Relaxed surfaces of Ti4MnRu3 (P4/mmm)

Miller indices refer to the conventional cell with roughly a = 3.1 Å, c = 12.2 Å. A slab's termination, or an adsorbate's site, needn't be the most stable one. Unless it was free, the lattice is the bulk crystal's, which may come from another functional.

A (001) slab (1 Mn, 3 Ru and 4 Ti atoms, net moment 2.5 μB), relaxed in r2SCAN with the first 4 atoms held:
8
Lattice="3.0599 0 0 0 3.0599 0 0 0 25.4504" pbc="T T F"
Mn 1.53 1.53 5.937
Ti 0 0 7.638
Ru 1.53 1.53 9.184
Ti 0 0 10.716
Ru 1.53 1.53 12.264
Ti 0 0 13.785
Ru 1.53 1.53 15.37
Ti 0 0 16.805

A (001) slab with Cl added as an adsorbate (1 Cl, 4 Mn, 12 Ru and 16 Ti atoms, net moment 10.3 μB), relaxed in r2SCAN with the first 16 atoms held:
33
Lattice="6.1198 0 0 0 6.1198 0 0 0 25.4504" pbc="T T F"
Mn 1.53 1.53 5.937
Mn 4.59 1.53 5.937
Mn 1.53 4.59 5.937
Mn 4.59 4.59 5.937
Ti 0 0 7.638
Ti 3.06 0 7.638
Ti 0 3.06 7.638
Ti 3.06 3.06 7.638
Ru 1.53 1.53 9.184
Ru 4.59 1.53 9.184
Ru 1.53 4.59 9.184
Ru 4.59 4.59 9.184
Ti 0 0 10.716
Ti 3.06 0 10.716
Ti 0 3.06 10.716
Ti 3.06 3.06 10.716
Ru 1.53 1.53 12.245
Ru 4.59 1.53 12.263
Ru 1.53 4.59 12.263
Ru 4.59 4.59 12.263
Ti 3.072 3.072 13.794
Ti 6.108 3.072 13.794
Ti 3.072 6.108 13.794
Ti 6.108 6.108 13.794
Ru 1.53 1.53 15.257
Ru 4.59 1.53 15.379
Ru 1.53 4.59 15.379
Ru 4.59 4.59 15.415
Ti 0.075 0.075 16.843
Ti 2.985 0.075 16.843
Ti 0.075 2.985 16.843
Ti 2.985 2.985 16.843
Cl 1.53 1.53 18.62

A (001) slab with Cl added as an adsorbate (1 Cl, 4 Mn, 12 Ru and 16 Ti atoms, net moment 10.9 μB), relaxed in r2SCAN with the first 16 atoms held:
33
Lattice="6.1198 0 0 0 6.1198 0 0 0 25.4504" pbc="T T F"
Mn 1.53 1.53 5.937
Mn 4.59 1.53 5.937
Mn 1.53 4.59 5.937
Mn 4.59 4.59 5.937
Ti 0 0 7.638
Ti 3.06 0 7.638
Ti 0 3.06 7.638
Ti 3.06 3.06 7.638
Ru 1.53 1.53 9.184
Ru 4.59 1.53 9.184
Ru 1.53 4.59 9.184
Ru 4.59 4.59 9.184
Ti 0 0 10.716
Ti 3.06 0 10.716
Ti 0 3.06 10.716
Ti 3.06 3.06 10.716
Ru 1.529 1.53 12.266
Ru 4.591 1.53 12.266
Ru 1.529 4.59 12.261
Ru 4.591 4.59 12.261
Ti 0 0.001 13.798
Ti 3.06 0.001 13.776
Ti 0 3.059 13.798
Ti 3.06 3.059 13.776
Ru 1.526 1.53 15.39
Ru 4.594 1.53 15.39
Ru 1.526 4.59 15.353
Ru 4.593 4.59 15.353
Ti 3.06 0.085 16.773
Ti 3.06 2.975 16.773
Ti 0 3.202 16.896
Ti 0 5.978 16.896
Cl 0 4.59 18.94

A (001) slab with OH added as an adsorbate (1 H, 4 Mn, 1 O, 12 Ru and 16 Ti atoms, net moment 10.9 μB), relaxed in r2SCAN with the first 16 atoms held:
34
Lattice="6.1198 0 0 0 6.1198 0 0 0 25.4504" pbc="T T F"
Mn 1.53 1.53 5.937
Mn 4.59 1.53 5.937
Mn 1.53 4.59 5.937
Mn 4.59 4.59 5.937
Ti 0 0 7.638
Ti 3.06 0 7.638
Ti 0 3.06 7.638
Ti 3.06 3.06 7.638
Ru 1.53 1.53 9.184
Ru 4.59 1.53 9.184
Ru 1.53 4.59 9.184
Ru 4.59 4.59 9.184
Ti 0 0 10.716
Ti 3.06 0 10.716
Ti 0 3.06 10.716
Ti 3.06 3.06 10.716
Ru 1.527 1.53 12.26
Ru 4.592 1.53 12.261
Ru 1.526 4.59 12.266
Ru 4.594 4.59 12.265
Ti 0.004 3.067 13.816
Ti 3.056 3.068 13.757
Ti 0.004 6.114 13.817
Ti 3.056 6.114 13.757
Ru 4.586 1.531 15.339
Ru 1.531 1.531 15.351
Ru 1.523 4.591 15.403
Ru 4.597 4.591 15.386
Ti 3.084 0.011 16.714
Ti 3.083 3.054 16.713
Ti 6.101 0.081 16.972
Ti 6.102 2.978 16.971
O 0.079 1.53 18.42
H 5.477 1.53 19.061
